Relaxed structures from a DFT study of these cases, among others:
- the (101) surface of Ni2Si (Pnma)
- the (111) surface of Ni2Si (Pnma)
- the (100) surface of Ni2Si (Pnma)
- the (110) surface of Ni2Si (Pnma)
- the (001) surface of Ni2Si (Pnma)
- the (012) surface of Ni2Si (Pnma)
- the (011) surface of Ni2Si (Pnma)
- the (102) surface of Ni2Si (Pnma)

They can include metastable forms and reference structures, such as a clean host or a free molecule. Learned potentials proposed many of the starting structures, and made any amorphous part.

A slab (20 Ni and 10 Si atoms), relaxed in rev-vdW-DF2 with the first 6 atoms held:
30
Lattice="3.7149 0 0 0 7.0401 0 0 0 26" pbc="T T F"
Ni 2.786 1.433 11.016
Ni 2.786 3.947 11.661
Si 2.786 6.235 11.888
Si 0.929 2.715 12.248
Ni 0.929 0.427 12.474
Ni 0.929 4.953 13.12
Ni 2.786 1.371 6.192
Si 0.929 2.605 6.774
Si 2.786 6.201 6.837
Ni 2.786 3.898 6.88
Ni 0.929 0.381 7.498
Ni 0.929 4.996 8.069
Ni 2.786 2.046 8.571
Ni 2.786 6.577 9.161
Si 2.786 4.275 9.308
Si 0.929 0.822 9.711
Ni 0.929 3.1 9.997
Ni 0.929 5.606 10.61
Ni 2.786 2.087 13.527
Ni 2.786 6.621 14.138
Si 2.786 4.343 14.425
Si 0.928 0.755 14.828
Ni 0.929 3.058 14.976
Ni 0.929 5.568 15.565
Ni 2.786 1.475 16.067
Ni 2.786 3.901 16.637
Ni 0.928 0.378 17.257
Si 0.929 2.681 17.3
Si 2.786 6.125 17.362
Ni 0.929 4.891 17.944

A slab (32 Ni and 14 Si atoms), relaxed in rev-vdW-DF2 with the first 10 atoms held:
46
Lattice="3.7149 0 0 0 8.6441 0 0 0 29" pbc="T T F"
Si 0.929 1.118 12.162
Ni 2.786 2.462 12.399
Ni 0.929 4.423 12.507
Ni 2.786 8.511 12.836
Si 0.929 6.751 13.095
Si 2.786 4.194 13.911
Ni 0.929 2.435 14.17
Ni 2.786 6.522 14.499
Ni 0.929 8.484 14.608
Si 2.786 1.183 14.845
Ni 0.929 8.323 6.25
Si 2.787 7.028 6.433
Ni 2.786 3.765 6.544
Ni 0.929 5.717 6.451
Ni 0.929 2.008 6.996
Ni 2.787 0.325 7.818
Si 0.929 4.061 7.967
Ni 2.786 5.488 8.271
Ni 0.929 7.317 8.467
Ni 2.786 2.747 8.787
Si 0.929 1.012 8.977
Si 2.786 7.14 9.818
Ni 0.929 5.311 10.053
Ni 2.786 0.789 10.43
Ni 0.929 2.73 10.528
Si 2.786 4.084 10.743
Ni 0.929 7.752 11.037
Ni 2.786 6.082 11.888
Ni 0.929 4.864 15.119
Ni 2.786 3.193 15.969
Si 0.929 6.862 16.263
Ni 2.786 8.215 16.478
Ni 0.929 1.513 16.575
Ni 2.787 5.636 16.954
Si 0.929 3.806 17.189
Si 2.787 1.29 18.028
Ni 0.929 8.198 18.218
Ni 2.787 3.629 18.54
Ni 0.929 5.459 18.736
Si 2.787 6.886 19.041
Ni 0.929 1.977 19.187
Ni 2.787 0.295 20.01
Ni 0.929 7.183 20.462
Si 0.929 3.917 20.573
Ni 2.787 5.229 20.556
Ni 2.787 2.624 20.756

A slab (30 Ni and 14 Si atoms), relaxed in rev-vdW-DF2 with the first 10 atoms held:
44
Lattice="3.7149 0 0 0 8.6441 0 0 0 28" pbc="T T F"
Si 0.929 1.118 11.833
Ni 2.786 2.462 12.07
Ni 0.929 4.423 12.179
Ni 2.786 8.511 12.507
Si 0.929 6.751 12.767
Si 2.786 4.194 13.582
Ni 0.929 2.435 13.841
Ni 2.786 6.522 14.17
Ni 0.929 8.484 14.279
Si 2.786 1.183 14.516
Ni 2.787 3.75 6.224
Ni 0.929 5.669 6.172
Si 2.787 6.971 6.402
Ni 0.929 1.975 6.711
Ni 2.787 0.333 7.472
Si 0.929 3.983 7.658
Ni 0.929 7.328 8.036
Ni 2.786 5.354 8.069
Ni 2.787 2.706 8.461
Si 0.929 0.973 8.678
Si 2.787 7.146 9.459
Ni 0.929 5.326 9.755
Ni 2.786 0.786 10.119
Ni 0.929 2.731 10.2
Si 2.786 4.086 10.416
Ni 0.929 7.761 10.678
Ni 2.786 6.096 11.548
Ni 0.929 4.85 14.801
Ni 2.786 3.184 15.67
Si 0.929 6.859 15.933
Ni 2.786 8.214 16.148
Ni 0.929 1.515 16.231
Ni 2.786 5.619 16.593
Si 0.929 3.799 16.889
Si 2.786 1.328 17.671
Ni 0.928 8.237 17.887
Ni 2.786 3.616 18.312
Ni 0.929 5.59 18.28
Si 2.786 6.96 18.692
Ni 0.928 1.966 18.877
Ni 2.786 0.325 19.637
Si 0.929 3.973 19.947
Ni 0.929 7.193 20.125
Ni 2.787 5.275 20.178

A slab (26 Ni and 14 Si atoms), relaxed in rev-vdW-DF2 with the first 10 atoms held:
40
Lattice="3.7149 0 0 0 8.6441 0 0 0 27" pbc="T T F"
Si 0.929 1.118 11.487
Ni 2.786 2.462 11.724
Ni 0.929 4.423 11.833
Ni 2.786 8.511 12.161
Si 0.929 6.751 12.421
Si 2.786 4.194 13.236
Ni 0.929 2.435 13.495
Ni 2.786 6.522 13.824
Ni 0.929 8.484 13.933
Si 2.786 1.183 14.17
Si 2.786 6.929 6.142
Ni 0.929 1.88 6.546
Ni 2.786 0.237 7.23
Si 0.929 3.938 7.446
Ni 0.929 7.142 7.549
Ni 2.786 5.252 7.651
Ni 2.786 2.704 8.053
Si 0.929 0.816 8.434
Si 2.786 7.118 9.065
Ni 0.929 5.346 9.408
Ni 2.786 0.779 9.8
Ni 0.929 2.732 9.824
Si 2.786 4.071 10.063
Ni 0.929 7.751 10.325
Ni 2.786 6.1 11.178
Ni 0.929 4.845 14.479
Ni 2.786 3.194 15.332
Si 0.929 6.874 15.593
Ni 2.786 8.213 15.833
Ni 0.929 1.522 15.857
Ni 2.786 5.599 16.249
Si 0.929 3.827 16.592
Si 2.786 1.485 17.223
Ni 0.928 8.241 17.603
Ni 0.928 5.693 18.007
Ni 2.786 3.803 18.108
Si 2.786 7.007 18.211
Ni 0.928 2.064 18.426
Ni 2.786 0.421 19.11
Si 0.928 4.016 19.515

A slab (26 Ni and 12 Si atoms), relaxed in rev-vdW-DF2 with the first 10 atoms held:
38
Lattice="3.7149 0 0 0 8.6441 0 0 0 27" pbc="T T F"
Si 0.929 1.118 11.228
Ni 2.786 2.462 11.466
Ni 0.929 4.423 11.574
Ni 2.786 8.511 11.903
Si 0.929 6.751 12.162
Si 2.786 4.194 12.978
Ni 0.929 2.435 13.237
Ni 2.786 6.522 13.566
Ni 0.929 8.484 13.674
Si 2.786 1.183 13.911
Ni 0.929 1.917 6.291
Ni 2.786 0.201 7.007
Si 0.929 3.993 7.176
Ni 0.929 7.121 7.429
Ni 2.786 5.241 7.499
Ni 2.786 2.706 7.782
Si 0.929 0.791 8.144
Si 2.786 7.156 8.755
Ni 0.929 5.336 9.205
Ni 2.786 0.801 9.558
Ni 0.929 2.703 9.554
Si 2.786 4.062 9.773
Ni 0.929 7.748 10.079
Ni 2.786 6.1 10.905
Ni 0.929 4.846 14.235
Ni 2.786 3.197 15.061
Si 0.929 6.884 15.367
Ni 0.929 1.501 15.582
Ni 2.786 8.242 15.586
Ni 2.786 5.61 15.935
Si 0.929 3.789 16.385
Si 2.786 1.51 16.995
Ni 0.929 8.24 17.358
Ni 0.929 5.704 17.641
Ni 2.786 3.824 17.711
Si 2.786 6.953 17.964
Ni 0.929 2.101 18.132
Ni 2.786 0.384 18.849

A slab (32 Ni and 16 Si atoms), relaxed in rev-vdW-DF2 with the first 10 atoms held:
48
Lattice="3.7149 0 0 0 8.6441 0 0 0 29" pbc="T T F"
Ni 0.929 5.345 12.352
Ni 2.786 0.789 12.681
Ni 0.929 2.75 12.79
Si 2.786 4.093 13.027
Ni 0.929 7.768 13.285
Ni 2.786 6.088 14.17
Si 0.929 1.118 14.428
Ni 2.786 2.462 14.666
Ni 0.929 4.423 14.774
Ni 2.786 8.511 15.103
Ni 2.786 3.007 6.247
Si 0.929 6.902 6.401
Ni 0.929 1.382 6.594
Ni 2.786 8.141 6.638
Si 0.929 4.017 6.934
Ni 2.786 5.616 6.892
Si 2.786 1.423 7.924
Ni 0.929 8.281 8.374
Ni 2.786 3.738 8.638
Ni 0.929 5.639 8.658
Si 2.786 6.993 8.892
Ni 0.929 2.032 9.22
Ni 2.786 0.367 10.055
Si 0.929 4.037 10.303
Ni 2.786 5.402 10.57
Ni 0.929 7.328 10.696
Ni 2.786 2.79 11.038
Si 0.929 1.018 11.264
Si 2.786 7.11 12.095
Si 0.929 6.746 15.36
Si 2.786 4.193 16.191
Ni 0.929 2.421 16.417
Ni 2.786 6.528 16.76
Ni 0.929 8.454 16.885
Si 2.786 1.175 17.152
Ni 0.929 4.845 17.4
Ni 2.786 3.179 18.235
Si 0.929 6.863 18.563
Ni 0.929 1.474 18.817
Ni 2.786 8.217 18.798
Ni 2.786 5.575 19.082
Si 0.929 3.788 19.531
Si 2.786 1.195 20.521
Ni 0.929 8.24 20.563
Ni 0.929 5.715 20.817
Ni 2.786 3.83 20.862
Si 2.786 6.954 21.054
Ni 0.929 2.204 21.208

A slab (30 Ni and 16 Si atoms), relaxed in rev-vdW-DF2 with the first 10 atoms held:
46
Lattice="3.7149 0 0 0 8.6441 0 0 0 28" pbc="T T F"
Ni 0.929 5.345 12.093
Ni 2.786 0.789 12.422
Ni 0.929 2.75 12.531
Si 2.786 4.093 12.768
Ni 0.929 7.768 13.027
Ni 2.786 6.088 13.912
Si 0.929 1.118 14.17
Ni 2.786 2.462 14.407
Ni 0.929 4.423 14.516
Ni 2.786 8.511 14.845
Si 0.928 6.916 6.138
Ni 2.785 8.182 6.385
Ni 0.928 1.918 6.592
Ni 2.785 5.658 6.641
Si 0.928 4.155 6.677
Si 2.785 1.369 7.779
Ni 0.928 8.384 8.059
Ni 2.785 3.663 8.17
Ni 0.928 5.72 8.406
Si 2.785 7.06 8.622
Ni 0.928 2.047 9.091
Ni 2.786 0.353 9.862
Si 0.928 4.078 10.01
Ni 2.786 5.408 10.248
Ni 0.929 7.32 10.424
Ni 2.786 2.828 10.771
Si 0.928 0.989 11.067
Si 2.786 7.092 11.828
Si 0.929 6.764 15.11
Si 2.786 4.223 15.871
Ni 0.929 2.384 16.167
Ni 2.786 6.536 16.515
Ni 0.929 8.447 16.69
Si 2.786 1.134 16.928
Ni 0.929 4.859 17.076
Ni 2.786 3.165 17.847
Si 0.929 6.796 18.316
Ni 2.786 8.136 18.532
Ni 0.929 1.549 18.768
Ni 2.786 5.472 18.879
Si 0.929 3.843 19.159
Si 2.787 1.056 20.261
Ni 2.786 3.294 20.345
Ni 0.929 8.198 20.297
Ni 0.929 5.674 20.553
Si 2.787 6.94 20.8

A slab (30 Ni and 14 Si atoms), relaxed in rev-vdW-DF2 with the first 10 atoms held:
44
Lattice="3.7149 0 0 0 8.6441 0 0 0 28" pbc="T T F"
Ni 0.929 5.345 11.856
Ni 2.786 0.789 12.185
Ni 0.929 2.75 12.294
Si 2.786 4.093 12.531
Ni 0.929 7.768 12.789
Ni 2.786 6.088 13.674
Si 0.929 1.118 13.933
Ni 2.786 2.462 14.17
Ni 0.929 4.423 14.279
Ni 2.786 8.511 14.607
Ni 2.786 8.154 6.266
Ni 0.928 2.04 6.432
Si 0.928 4.273 6.441
Ni 2.786 5.675 6.484
Si 2.786 1.35 7.549
Ni 0.928 8.393 7.818
Ni 2.786 3.624 7.942
Ni 0.928 5.735 8.178
Si 2.786 7.08 8.325
Ni 0.928 2.02 8.876
Ni 2.786 0.338 9.643
Si 0.929 4.077 9.749
Ni 2.786 5.422 9.986
Ni 0.929 7.321 10.178
Ni 2.786 2.831 10.545
Si 0.929 0.979 10.843
Si 2.786 7.089 11.584
Si 0.929 6.766 14.88
Si 2.786 4.232 15.621
Ni 0.929 2.38 15.919
Ni 2.786 6.534 16.286
Ni 0.929 8.433 16.478
Si 2.786 1.134 16.716
Ni 0.929 4.873 16.821
Ni 2.786 3.19 17.588
Si 0.929 6.774 18.139
Ni 2.786 8.119 18.286
Ni 0.929 1.586 18.523
Ni 2.787 5.461 18.646
Si 0.929 3.86 18.915
Si 2.787 0.937 20.023
Ni 2.787 3.17 20.032
Ni 0.929 8.179 19.98
Ni 0.929 5.7 20.198

A slab (26 Ni and 14 Si atoms), relaxed in rev-vdW-DF2 with the first 10 atoms held:
40
Lattice="3.7149 0 0 0 8.6441 0 0 0 27" pbc="T T F"
Ni 0.929 5.345 11.419
Ni 2.786 0.789 11.748
Ni 0.929 2.75 11.856
Si 2.786 4.093 12.094
Ni 0.929 7.768 12.352
Ni 2.786 6.088 13.237
Si 0.929 1.118 13.495
Ni 2.786 2.462 13.732
Ni 0.929 4.423 13.841
Ni 2.786 8.511 14.17
Ni 2.786 5.479 6.212
Si 0.928 4.137 6.38
Si 2.786 1.236 7.106
Ni 0.928 8.405 7.379
Ni 2.786 3.477 7.548
Ni 0.928 5.856 7.824
Si 2.786 7.119 7.832
Ni 0.928 1.995 8.317
Ni 2.786 0.329 9.228
Si 0.928 4.063 9.301
Ni 2.786 5.432 9.544
Ni 0.929 7.364 9.797
Ni 2.786 2.819 10.088
Si 0.929 1.037 10.374
Si 2.786 7.084 11.158
Si 0.929 6.772 14.431
Si 2.786 4.174 15.216
Ni 0.929 2.391 15.501
Ni 2.786 6.491 15.792
Ni 0.929 8.422 16.045
Si 2.786 1.146 16.288
Ni 0.929 4.881 16.362
Ni 2.786 3.214 17.272
Si 0.928 6.735 17.758
Ni 2.786 7.997 17.765
Ni 0.928 1.732 18.042
Ni 2.786 5.448 18.21
Si 0.928 3.973 18.482
Si 2.786 1.073 19.21
Ni 0.928 8.374 19.378

A slab (24 Ni and 14 Si atoms), relaxed in rev-vdW-DF2 with the first 10 atoms held:
38
Lattice="3.7149 0 0 0 8.6441 0 0 0 27" pbc="T T F"
Ni 0.929 5.345 11.16
Ni 2.786 0.789 11.488
Ni 0.929 2.75 11.597
Si 2.786 4.093 11.834
Ni 0.929 7.768 12.093
Ni 2.786 6.088 12.978
Si 0.929 1.118 13.236
Ni 2.786 2.462 13.473
Ni 0.929 4.423 13.582
Ni 2.786 8.511 13.911
Si 0.929 3.968 6.162
Si 2.786 1.295 6.913
Ni 0.929 8.4 7.171
Ni 2.786 3.614 7.33
Ni 0.929 5.781 7.473
Si 2.786 7.074 7.507
Ni 0.929 2.025 8.08
Ni 2.786 0.296 8.989
Si 0.929 4.095 9.065
Ni 2.786 5.451 9.274
Ni 0.929 7.321 9.507
Ni 2.786 2.822 9.829
Si 0.929 1.012 10.121
Si 2.786 7.09 10.888
Si 0.929 6.766 14.182
Si 2.786 4.199 14.95
Ni 0.929 2.389 15.242
Ni 2.786 6.535 15.563
Ni 0.929 8.405 15.797
Si 2.786 1.117 16.005
Ni 0.929 4.916 16.081
Ni 2.786 3.187 16.99
Si 0.929 6.782 17.563
Ni 2.786 8.076 17.597
Ni 0.929 1.598 17.74
Ni 2.786 5.456 17.899
Si 0.929 3.917 18.157
Si 2.786 1.244 18.908

A slab (32 Ni and 16 Si atoms), relaxed in rev-vdW-DF2 with the first 10 atoms held:
48
Lattice="3.7149 0 0 0 8.6441 0 0 0 29" pbc="T T F"
Si 0.929 4.029 12.421
Ni 2.786 5.372 12.658
Ni 0.929 7.333 12.767
Ni 2.786 2.777 13.095
Si 0.929 1.018 13.355
Si 2.786 7.105 14.17
Ni 0.929 5.345 14.429
Ni 2.786 0.789 14.758
Ni 0.929 2.75 14.867
Si 2.786 4.093 15.104
Si 2.786 4.328 6.118
Ni 0.928 2.673 6.364
Ni 0.928 0.056 6.621
Si 2.785 1.318 6.609
Ni 2.785 6.59 6.688
Ni 0.928 4.928 7.285
Si 0.927 7.027 8.117
Ni 2.785 3.204 8.151
Ni 2.785 8.411 8.434
Ni 0.928 1.593 8.675
Ni 2.784 5.715 9.068
Si 0.928 3.921 9.312
Si 2.785 1.367 10.057
Ni 0.927 8.201 10.257
Ni 2.785 3.688 10.715
Ni 0.928 5.648 10.811
Si 2.785 7.006 11.015
Ni 0.928 2.006 11.275
Ni 2.786 0.354 12.14
Ni 0.929 7.768 15.384
Ni 2.787 6.116 16.249
Si 0.93 1.117 16.51
Ni 2.787 2.475 16.714
Ni 0.93 4.435 16.81
Ni 2.787 8.566 17.268
Si 0.93 6.756 17.468
Si 2.788 4.202 18.212
Ni 0.93 2.408 18.456
Ni 2.788 6.531 18.85
Ni 0.93 8.357 19.09
Si 2.787 1.096 19.407
Ni 0.93 4.92 19.373
Ni 2.787 3.196 20.24
Ni 0.93 1.534 20.837
Si 0.93 6.806 20.915
Ni 2.788 8.068 20.903
Ni 2.788 5.451 21.16
Si 0.93 3.795 21.406

A slab (32 Ni and 16 Si atoms), relaxed in rev-vdW-DF2 with the first 12 atoms held:
48
Lattice="5.0157 0 0 0 7.0401 0 0 0 27" pbc="T T F"
Ni 4.814 1.433 11.572
Ni 2.306 2.087 11.572
Ni 4.168 3.947 11.572
Si 1.434 4.325 11.572
Si 3.942 6.235 11.572
Ni 1.66 6.613 11.572
Ni 3.355 0.427 13.43
Si 1.074 0.805 13.43
Si 3.582 2.715 13.43
Ni 0.848 3.093 13.43
Ni 2.71 4.953 13.43
Ni 0.202 5.607 13.43
Si 0.987 0.548 5.935
Si 3.49 2.973 5.934
Ni 3.357 0.638 6.037
Ni 0.843 2.882 6.038
Ni 2.671 5.106 6.093
Ni 0.163 5.457 6.094
Si 1.438 4.282 7.802
Si 3.945 6.277 7.803
Ni 4.849 1.459 7.895
Ni 2.342 2.06 7.893
Ni 4.176 3.944 7.905
Ni 1.668 6.616 7.906
Ni 3.372 0.416 9.713
Si 1.086 0.814 9.725
Si 3.593 2.706 9.724
Ni 0.864 3.104 9.712
Ni 2.701 4.955 9.712
Ni 0.193 5.604 9.712
Ni 4.822 1.435 15.291
Ni 2.315 2.084 15.29
Ni 4.151 3.936 15.289
Si 1.422 4.334 15.277
Si 3.93 6.226 15.278
Ni 1.643 6.625 15.291
Ni 3.348 0.424 17.098
Ni 0.839 3.096 17.095
Ni 2.673 4.979 17.106
Ni 0.166 5.58 17.11
Si 1.07 0.762 17.202
Si 3.577 2.758 17.198
Ni 4.851 1.589 18.91
Ni 2.344 1.939 18.908
Ni 4.163 4.159 18.966
Ni 1.669 6.402 18.964
Si 1.516 4.069 19.067
Si 4.037 6.495 19.068
